Relaxed structures from a DFT study of gaseous GeCl(NH2)3; name: triaminochlorogermane

They can include metastable forms and fragments. An ion may have rearranged or come apart. Learned potentials proposed many of the starting structures.

The neutral form of GeCl(NH2)3 (1 Cl, 1 Ge, 6 H and 3 N atoms, singlet), relaxed in ωB97X-D3(BJ):
11
pbc="F F F"
Ge -0.007 0.2 -0.083
Cl -0.078 2.211 -0.919
N 1.391 -0.699 -0.812
H 2.129 -0.127 -1.197
H 1.112 -1.402 -1.482
N 0.203 0.307 1.717
H -0.069 1.183 2.14
H 1.126 0.043 2.031
N -1.559 -0.658 -0.469
H -2.17 -0.765 0.329
H -2.078 -0.293 -1.255

The cation of GeCl(NH2)3 (1 Cl, 1 Ge, 6 H and 3 N atoms, charge +1, doublet), relaxed in ωB97X-D3(BJ):
11
pbc="F F F"
Ge -0.247 0.445 -0.251
Cl -0.084 2.436 -0.861
N 1.259 -0.463 -0.812
H 2.146 0.012 -0.94
H 1.349 -1.465 -0.685
N 0.359 0.326 1.494
H 0.296 -0.543 2.014
H 1.058 0.966 1.856
N -1.687 -0.577 -0.459
H -2.517 -0.305 0.053
H -1.932 -0.83 -1.409

The anion of GeCl(NH2)3 (1 Cl, 1 Ge, 6 H and 3 N atoms, charge -1, doublet), relaxed in ωB97X-D3(BJ):
11
pbc="F F F"
Ge -0.043 0.625 0.154
Cl -0.338 2.258 -1.877
N 1.553 -0.004 -0.614
H 1.61 0.291 -1.581
H 1.611 -1.016 -0.563
N 0.164 -0.348 1.805
H -0.627 -0.184 2.419
H 0.995 -0.041 2.3
N -1.601 -0.281 -0.382
H -1.847 -0.014 -1.326
H -1.476 -1.287 -0.335
